Relaxed structures: amorphous Sb27Ge19Se54

A learned potential made each cell by melting and quenching, and DFT then relaxed it at 0 K.

A cell of the glass, with its volume free (Ge19Sb26Se53), relaxed in r2SCAN+rVV10:
98
Lattice="14.1823 0 0 0 14.1823 0 0 0 14.1823" pbc="T T T"
Sb 10.038 1.945 0.08
Se 3.302 12.168 0.062
Se 5.166 2.622 0.314
Se 2.266 8.455 0.575
Se 9.289 11.093 0.565
Se 12.181 0.686 0.737
Ge 8.228 8.858 0.738
Ge 1.42 10.748 0.694
Se 1.426 2.326 1.016
Ge 5.144 5.062 1.132
Sb 8.154 5.647 1.078
Ge 2.322 4.681 1.239
Sb 14.174 6.247 1.168
Se 5.803 9.594 1.244
Se 12.173 4.52 1.512
Ge 5.354 1.042 2.058
Se 7.482 14.07 2.142
Ge 3.9 13.119 2.19
Se 8.095 3.456 2.412
Sb 13.172 2.339 2.561
Se 12.569 11.774 2.715
Se 11.017 8.092 2.946
Sb 4.978 7.93 3.159
Se 1.665 13.454 3.211
Sb 0.873 10.88 3.403
Se 2.809 4.461 3.617
Se 7.578 7.871 3.589
Se 0.492 7.079 3.919
Ge 11.361 10.196 4.017
Sb 6.042 4.184 4.136
Ge 10.153 4.735 4.063
Se 10.848 2.278 4.258
Sb 5.198 11.98 4.278
Se 5.333 1.711 4.372
Se 3.72 9.885 4.466
Se 9.276 11.236 4.531
Sb 0.391 4.412 4.613
Ge 12.462 7.4 4.73
Se 0.58 1.648 5.647
Sb 2.915 13.499 5.704
Ge 7.562 6.917 5.771
Se 8.161 4.596 5.89
Se 12.599 9.48 5.914
Sb 8.458 0.351 6.002
Se 11.814 5.543 5.958
Se 5.287 7.297 6.385
Se 1.395 11.591 6.414
Ge 12.111 2.082 6.501
Ge 8.851 10.162 6.614
Se 12.314 13.744 6.632
Sb 4.413 4.887 6.661
Se 9.383 7.876 6.936
Se 6.584 10.629 7.047
Se 0.783 5.048 7.2
Se 6.314 0.118 7.419
Se 9.487 2.23 7.583
Ge 1.129 2.78 7.647
Ge 10.221 13.301 7.615
Se 2 8.134 7.68
Se 3.403 2.28 8.102
Sb 3.364 10.231 8.321
Se 10.161 11.034 8.4
Sb 13.738 10.909 9.136
Sb 3.213 14.056 9.061
Se 13.827 2.296 9.452
Sb 4.758 4.813 9.503
Ge 7.195 0.054 9.645
Sb 2.127 6.384 9.603
Sb 7.069 10.018 9.599
Sb 9.798 0.707 9.701
Se 7.055 6.201 9.655
Sb 0.393 14.006 9.737
Se 13.123 8.367 9.816
Se 4.803 8.924 10.118
Se 1.85 11.031 10.385
Se 10.795 6.208 10.476
Sb 9.227 4.222 10.577
Se 6.173 1.845 10.849
Se 6.341 12.281 10.751
Se 12.279 11.762 11.184
Ge 11.169 9.334 11.311
Se 2.788 3.123 11.722
Sb 0.812 8.025 11.712
Sb 3.926 0.79 11.803
Ge 6.799 6.601 11.999
Se 11.205 3.152 12.145
Se 0.856 14.019 12.335
Se 7.942 8.611 12.416
Se 14.134 5.62 12.498
Sb 0.49 2.406 12.738
Se 7.73 4.541 12.844
Se 9.224 14.16 12.764
Ge 11.541 5.642 12.851
Se 4.636 6.385 13.037
Ge 4.335 8.995 13.395
Se 12.2 8.891 13.594
Sb 13.005 11.331 13.796
Sb 7.45 12.755 14.094

A cell of the glass, with its volume free (Ge19Sb28Se55), relaxed in r2SCAN+rVV10:
102
Lattice="14.5152 0 0 0 14.5152 0 0 0 14.5152" pbc="T T T"
Se 13.864 8.483 0.167
Sb 3.191 4.962 0.291
Se 11.822 14.503 0.312
Se 3.12 7.61 0.52
Sb 13.69 1.956 0.592
Se 9.149 2.845 0.618
Se 6.248 5.588 0.561
Se 9.548 11.494 0.651
Se 6.248 9.55 0.778
Sb 6.601 2.451 0.89
Se 6.633 14.353 1.042
Se 1.249 0.469 1.224
Se 0.665 4.878 1.229
Sb 11.999 11.784 1.509
Sb 11.826 7.72 1.637
Sb 10.088 0.843 2.13
Sb 5.399 7.536 2.104
Ge 3.746 3.641 2.771
Sb 7.082 11.223 2.84
Ge 12.256 2.231 2.882
Se 11.691 4.544 2.874
Se 8.365 7.226 3.017
Se 11.452 9.738 3.132
Se 6.328 2.784 3.466
Se 11.864 13.202 3.764
Se 4.414 14.213 3.8
Sb 8.887 3.214 3.987
Se 1.76 2.521 4.059
Se 2.386 11.249 4.069
Se 3.666 5.578 4.32
Ge 4.708 11.779 4.314
Sb 1.89 13.883 4.357
Sb 8.184 9.227 4.698
Se 13.633 7.025 4.802
Se 7.955 13.124 4.812
Ge 8.248 5.666 4.893
Ge 12.103 5.234 5.093
Sb 13.194 1.402 5.226
Ge 10.162 12.992 5.485
Se 5.871 8.487 5.65
Sb 2.343 4.099 6.02
Ge 6.008 6.109 6.24
Se 10.215 6.196 6.239
Se 8.879 2.425 6.424
Se 14.222 10.126 6.404
Se 13.227 3.694 6.49
Sb 5.072 0.014 6.656
Sb 10.803 0.72 6.782
Se 4.936 11.823 6.805
Sb 12.808 8.078 7.006
Se 10.535 11.089 6.962
Se 2.421 14.396 7.002
Se 4.526 2.952 7.067
Ge 2.32 11.803 7.425
Se 13.69 13.603 7.597
Ge 12.776 11.502 7.718
Se 0.143 6.671 8.357
Se 8.418 13.98 8.611
Se 7.273 6.225 8.741
Se 3.474 6.312 8.672
Sb 7.578 10.537 8.748
Sb 9.099 8.09 8.971
Sb 2.03 8.519 8.952
Sb 12.321 1.777 9.395
Sb 7.099 1.889 9.359
Se 5.135 0.095 9.485
Sb 3.563 2.302 9.515
Se 0.485 3.31 9.683
Se 10.835 3.868 9.713
Ge 5.362 7.256 9.744
Se 5.251 9.613 9.665
Se 13.092 10.58 9.944
Se 2.37 11.758 10.007
Ge 10.064 0.163 10.167
Ge 13.622 5.366 10.362
Sb 0.079 12.883 10.617
Se 5.363 3.393 10.92
Se 12.019 7.643 11.125
Sb 8.435 9.553 11.323
Se 8.447 1.477 11.606
Se 10.685 12.871 11.67
Se 1.904 0.573 11.79
Sb 1.472 8.744 11.753
Se 12.721 1.352 11.95
Se 1.09 6.123 12.042
Se 5.038 6.603 12.03
Ge 0.367 2.636 12.121
Ge 10.395 3.204 12.081
Se 8.743 5.389 12.085
Sb 11.233 10.036 12.089
Se 6.883 12.336 12.468
Ge 10.703 6.541 12.741
Ge 4.068 8.833 12.938
Se 14.498 12.076 13.171
Ge 7.203 7.153 13.342
Sb 5.249 14.149 13.352
Sb 8.961 13.536 13.551
Se 12.177 4.922 13.729
Ge 1.593 13.71 13.725
Ge 14.212 6.212 14.036
Se 3.525 12.423 14.211
Se 10.029 8.281 14.253

A cell of the glass, with its volume free (Ge19Sb26Se53), relaxed in r2SCAN+rVV10:
98
Lattice="14.294 0 0 0 14.294 0 0 0 14.294" pbc="T T T"
Se 5.526 1.512 0.142
Sb 10.196 9.531 0.392
Se 2.449 6.322 0.577
Se 9.81 12.622 0.893
Sb 13.938 7.89 1.051
Sb 0.019 1.307 1.303
Sb 3.975 8.325 1.383
Ge 9.324 4.416 1.618
Se 4.421 11.879 1.668
Se 9.183 1.862 1.874
Se 13.609 3.698 1.866
Se 6.743 4.602 1.917
Se 2.571 1.13 2.124
Ge 6.865 2.313 2.058
Sb 11.968 12.124 2.155
Se 12.126 9.364 2.423
Sb 1.984 12.567 2.38
Se 7.402 10.251 2.506
Sb 1.563 9.359 2.589
Sb 2.308 5.183 2.973
Ge 8.26 12.613 3.016
Se 5.778 0.912 3.653
Se 4.587 6.332 3.775
Se 14.037 0.242 4.256
Se 10.341 11.923 4.311
Sb 9.659 8.41 4.412
Ge 1.961 0.918 4.458
Sb 12.955 3.111 4.486
Sb 0.985 7.391 4.569
Ge 6.471 10.048 4.672
Sb 10.274 1.985 4.805
Sb 9.704 5.43 4.813
Se 4.075 9.989 4.815
Se 12.251 5.652 4.873
Se 3.305 13.328 5.105
Ge 3.504 7.727 5.399
Ge 5.09 2.253 5.527
Se 2.722 2.847 5.626
Se 6.39 4.184 5.721
Se 7.392 8.142 5.719
Se 0.471 10.669 5.688
Se 6.938 12.093 5.755
Ge 11.26 13.759 5.917
Se 11.36 8.921 6.49
Ge 1.753 12.377 6.72
Ge 12.619 11.33 6.787
Se 11.844 2.086 7.053
Se 5.674 0.888 7.319
Sb 7.725 2.755 7.5
Se 9.271 5.33 7.479
Ge 8.541 11.485 7.481
Se 0.362 14.125 7.511
Se 4.186 7.684 7.648
Se 9.441 13.701 7.688
Ge 13.82 7.372 7.864
Ge 9.432 9.131 8.04
Sb 3.605 5.235 8.531
Sb 11.392 4.143 8.573
Se 2.988 11.837 8.634
Se 0.747 5.265 8.664
Ge 13.28 10.699 9.172
Se 0.832 9.008 9.402
Se 6.973 11.462 9.389
Se 6.43 3.989 9.469
Sb 1.501 13.72 9.814
Se 12.058 7.226 9.88
Se 13.655 1.882 9.953
Se 2.829 2.78 10.226
Se 9.849 2.821 10.192
Sb 11.053 9.644 10.249
Sb 11.379 0.704 10.526
Sb 5.31 1.835 10.461
Se 8.554 6.97 10.711
Se 4.059 6.369 10.82
Se 13.806 12.345 10.83
Sb 8.931 12.054 10.909
Ge 0.773 5.461 11.212
Ge 14.051 7.757 11.223
Sb 6.66 8.512 11.657
Se 8.091 0.128 11.821
Se 4.679 12.849 12.146
Ge 13.59 2.451 12.287
Sb 3.203 4.324 12.335
Se 12.986 4.714 12.27
Sb 6.122 3.442 12.626
Se 8.038 10.516 12.836
Ge 8.969 6.329 12.967
Se 11.837 1.074 13.098
Sb 14.272 9.705 13.103
Se 3.484 9.315 13.172
Se 1.34 1.919 13.335
Se 9.426 4.087 13.467
Se 12.039 11.016 13.49
Se 11.02 7.261 13.735
Sb 6.657 13.451 13.734
Ge 3.482 11.608 13.785
Se 6.979 7.267 13.949
Se 1.306 12.501 14.092

A cell of the glass, with its volume free (Ge19Sb28Se55), relaxed in r2SCAN+rVV10:
102
Lattice="14.4786 0 0 0 14.4786 0 0 0 14.4786" pbc="T T T"
Sb 12.076 6.694 0.085
Sb 3.377 13.62 0.083
Se 5.737 0.551 0.307
Ge 14.174 2.358 0.437
Se 8.126 3.422 0.431
Sb 9.215 0.046 0.481
Se 11.479 4.142 0.611
Se 6.027 6.118 0.55
Se 8.549 12.031 0.592
Se 2.185 2.629 1.15
Se 3.363 8.486 1.21
Ge 2.21 5.133 1.417
Ge 5.795 3.712 1.467
Sb 11.834 14.262 1.819
Se 4.456 12.083 1.923
Sb 8.785 7.337 1.951
Se 0.077 6.079 2.07
Sb 11.105 11.388 2.298
Sb 9.318 4.497 2.531
Sb 13.23 3.94 2.584
Se 8.224 0.873 2.838
Ge 7.394 12.44 2.881
Se 1.185 13.877 2.935
Ge 4.297 7.446 3.161
Ge 2.336 1.453 3.256
Se 10.846 8.345 3.265
Se 3.369 5.276 3.513
Se 6.782 9.973 3.502
Ge 6.69 6.848 3.596
Se 6.819 4.407 3.725
Ge 2.879 12.322 3.69
Se 4.644 1.543 3.83
Se 13.25 11.224 3.842
Ge 10.185 0 3.903
Se 1.834 10.245 3.989
Se 9.514 12.201 4.434
Ge 5.89 13.935 4.801
Se 1.374 2.834 4.969
Sb 4.015 9.241 5.158
Ge 12.521 12.955 5.44
Ge 7.832 9.336 5.549
Se 9.597 5.888 5.829
Se 13.524 6.591 5.777
Sb 10.379 8.385 5.811
Se 3.882 12.85 5.751
Se 10.42 1.023 6.039
Se 6.477 7.392 5.988
Sb 11.871 4.634 6.168
Sb 8.174 2.384 6.34
Se 0.297 14.053 6.423
Sb 3.546 1.92 6.459
Se 4.579 4.247 6.705
Ge 14.215 1.951 6.919
Se 6.414 0.575 6.983
Se 2.421 8.058 6.997
Sb 0.051 9.654 7.02
Se 7.463 11.183 7.057
Se 12.274 11.429 7.422
Sb 0.888 5.978 7.58
Se 1.573 11.314 8.362
Se 1.58 2.368 8.61
Se 11.865 4.947 8.815
Se 4.974 9.098 8.84
Sb 14.096 13.012 8.824
Se 8.499 2.455 8.95
Se 12.023 0.934 8.963
Ge 7.157 9.973 9.076
Se 8.824 8.291 9.204
Se 4.142 13.829 9.155
Sb 4.938 3.77 9.286
Se 6.91 5.479 9.335
Sb 14.088 7.91 9.343
Ge 10.771 2.961 9.443
Sb 9.666 12.336 9.602
Ge 1.871 0.162 9.767
Se 3.343 5.727 10.089
Ge 5.317 7.082 10.08
Sb 10.839 9.707 10.187
Se 7.37 11.68 10.702
Sb 1.98 8.592 10.915
Se 13.468 11.104 11.124
Ge 11.843 0.685 11.341
Ge 4.632 14.327 11.396
Sb 1.663 11.453 11.517
Se 10.856 2.837 11.813
Se 2.646 1.057 11.936
Se 10.364 13.358 11.97
Se 6.017 7.786 12.187
Se 13.92 0.309 12.274
Sb 13.743 5.886 12.339
Sb 6.638 1.311 12.525
Se 5.206 3.526 12.454
Se 10.178 6.816 12.698
Se 4.501 12.225 12.657
Sb 7.196 5.314 12.791
Sb 9.802 9.439 12.942
Se 0.666 3.93 13.183
Se 0.863 7.843 13.167
Sb 13.101 12.367 13.391
Sb 3.521 6.575 13.956
Se 1.062 11.544 14.113
Se 12.023 9.821 14.217

A cell of the glass, with its volume free (Ge19Sb26Se53), relaxed in r2SCAN+rVV10:
98
Lattice="14.3255 0 0 0 14.3255 0 0 0 14.3255" pbc="T T T"
Sb 0.696 3.605 0.131
Se 5.714 4.142 0.209
Se 8.128 1.224 0.63
Sb 11.086 3.585 0.717
Se 2.324 13.532 0.849
Sb 3.471 5.173 0.979
Se 9.388 8.794 1.054
Se 8.832 5.208 2.012
Se 12.676 5.197 2.026
Se 1.974 9.776 2.13
Sb 0.581 11.993 2.054
Se 0.561 1.968 2.266
Sb 6.813 2.985 2.338
Sb 10.092 11.953 2.321
Se 4.835 1.095 2.719
Se 7.72 12.875 2.654
Se 6.369 8.159 2.755
Ge 10.979 1.84 3.194
Sb 4.1 7.034 3.231
Se 11.715 13.82 3.168
Ge 13.865 3.761 3.491
Sb 3.004 3.212 3.599
Se 12.854 10.195 3.652
Sb 10.425 7.967 4.02
Sb 7.888 6.502 4.094
Ge 0.524 8.77 4.103
Se 5.173 4.826 4.157
Se 4.475 12.153 4.348
Ge 2.101 12.323 4.28
Se 1.181 5.137 4.414
Se 8.93 1.888 4.587
Ge 5.381 0.008 4.782
Se 12.496 2.6 5.023
Se 9.111 9.978 5.032
Sb 7.91 13.438 5.261
Se 1.032 14.011 5.603
Se 1.699 10.363 5.773
Sb 11.934 11.532 5.777
Sb 9.273 4.146 6.057
Sb 2.527 2.48 6.401
Ge 11.227 7.688 6.591
Ge 0.11 12.021 6.639
Se 4.692 1.101 6.749
Se 13.166 6.315 6.896
Se 5.902 9.299 6.939
Se 6.971 3.983 7.118
Se 3.475 4.848 7.074
Ge 8.242 9.117 7.136
Ge 6.575 11.69 7.236
Se 12.278 9.622 7.515
Se 11.902 14.115 7.826
Sb 13.09 3.903 7.857
Se 9.263 7.122 7.916
Se 8.06 0.337 7.956
Se 10.593 3.302 8.23
Se 8.597 10.949 8.685
Se 0.664 11.847 8.916
Se 5.053 12.342 9.004
Sb 1.833 7.436 9.132
Ge 7.666 3.003 9.367
Ge 13.497 13.603 9.526
Sb 3.194 4.886 9.649
Sb 5.641 6.501 9.556
Ge 6.438 14.169 9.607
Sb 10.177 13.989 9.908
Se 0.418 1.232 9.979
Se 5.375 1.93 10.099
Se 13.279 4.618 10.504
Ge 7.159 9.607 10.47
Se 12.29 8.464 10.575
Ge 10.658 4.977 10.704
Ge 14.073 6.922 10.727
Se 7.343 5.088 10.846
Se 2.995 9.154 10.778
Se 12.249 12.983 11.404
Sb 10.504 2.224 11.523
Se 2.906 13.202 11.493
Se 9.211 8.981 11.711
Se 7.62 13.696 11.658
Ge 4.606 7.572 11.788
Sb 0.895 0.278 12.417
Se 3.164 5.961 12.827
Ge 6.542 10.764 12.773
Sb 6.161 1.213 12.905
Se 2.388 2.335 12.989
Sb 8.243 3.135 13.022
Se 0.107 6.991 13.112
Sb 12.484 8.757 13.154
Se 14.243 10.784 13.169
Se 10.934 5.828 13.267
Se 12.837 2.414 13.462
Ge 3.184 11.999 13.544
Sb 2.067 9.459 13.602
Se 5.599 8.628 13.652
Ge 8.811 10.374 13.659
Sb 8.542 6.692 14.017
Se 10.262 12.247 14.047
Se 5.435 12.245 14.277

A cell of the glass, with its volume free (Ge19Sb28Se55), relaxed in r2SCAN+rVV10:
102
Lattice="14.2946 0 0 0 14.2946 0 0 0 14.2946" pbc="T T T"
Se 10.103 7.611 0.034
Se 1.765 5.263 0.138
Sb 4.693 11.891 0.365
Sb 7.055 2.405 0.6
Ge 13.378 8.944 0.567
Se 14.203 13.564 0.912
Se 3.513 9.203 1.031
Se 9.776 1.486 1.134
Sb 11.44 5.647 1.148
Ge 2.006 0.5 1.247
Se 4.368 2.61 1.3
Se 7.595 4.902 1.489
Se 13.615 6.746 1.832
Se 11.165 10.565 1.982
Se 6.596 11.074 1.965
Ge 5.18 5.602 2.191
Se 0.524 10.036 2.279
Sb 9.236 8.808 2.406
Ge 5.111 9.373 2.725
Sb 8.808 13.889 2.839
Se 1.482 2.585 2.941
Se 6.737 1.166 2.98
Se 12.165 1.206 3.187
Se 2.801 13.389 3.177
Se 6.324 7.511 3.445
Se 10.358 6.717 3.564
Ge 12.879 10.126 3.605
Se 2.419 6.552 3.893
Ge 14.037 1.917 4.423
Se 3.827 10.386 4.525
Se 5.439 4.169 4.61
Sb 3.074 1.148 4.706
Sb 8.762 3.035 4.661
Sb 12.589 7.692 4.788
Se 12.988 12.152 4.873
Sb 10.405 0.721 5.068
Se 13.26 4.129 5.101
Se 9.501 9.935 5.226
Se 7.083 12.641 5.18
Ge 2.759 8.426 5.335
Ge 3.753 5.415 5.613
Sb 6.885 10.064 5.818
Sb 1.051 11.898 5.974
Se 0.856 0.748 6.177
Sb 6.713 1.821 6.348
Se 0.688 9.199 6.273
Se 9.909 4.682 6.41
Ge 0.543 5.655 6.616
Se 4.146 7.381 6.95
Sb 10.582 8.177 6.878
Se 2.415 3.976 6.953
Ge 11.999 3.818 7.153
Sb 8.824 12.586 7.189
Se 4.214 13.711 7.261
Sb 12.223 10.398 7.785
Se 8.182 0.557 8.244
Se 12.024 1.712 8.197
Se 6.5 3.66 8.205
Se 7.249 10.714 8.307
Se 0.119 12.577 8.371
Se 13.077 5.385 8.522
Sb 7.933 6.565 8.846
Se 3.004 10.125 8.919
Sb 3.659 1.157 9.001
Sb 8.918 3.837 9.26
Ge 4.458 12.056 9.497
Se 13.504 8.99 9.595
Se 10.72 11.562 9.592
Ge 0.882 10.782 9.783
Se 5.59 6.983 10.004
Sb 13.663 2.556 10.174
Sb 4.131 4.779 10.238
Se 2.58 13.579 10.52
Se 2.04 6.266 10.747
Se 5.743 1.091 10.811
Se 9.238 7.517 10.894
Se 13.529 0.172 11.271
Sb 9.856 0.364 11.291
Sb 7.244 9.207 11.538
Sb 11.264 9.866 11.484
Sb 7.429 13.064 11.521
Ge 3.319 8.191 11.917
Ge 11.834 3.545 12.01
Sb 9.12 3.033 12.137
Se 2.281 2.264 12.235
Ge 0.568 4.713 12.306
Se 4.78 10.944 12.259
Se 12.533 5.827 12.46
Sb 1.006 11.246 12.457
Sb 3.994 0.249 12.579
Se 5.276 4.65 12.624
Se 8.975 10.887 12.744
Se 0.99 8.693 12.855
Se 12.754 11.509 12.943
Ge 8.179 6.066 13.467
Ge 12.953 0.474 13.595
Ge 3.405 3.696 13.758
Se 6.714 8.07 13.864
Sb 10.519 13.75 13.942
Se 12.951 2.803 14.038
Se 6.751 13.703 13.952
Ge 4.325 7.053 14.084
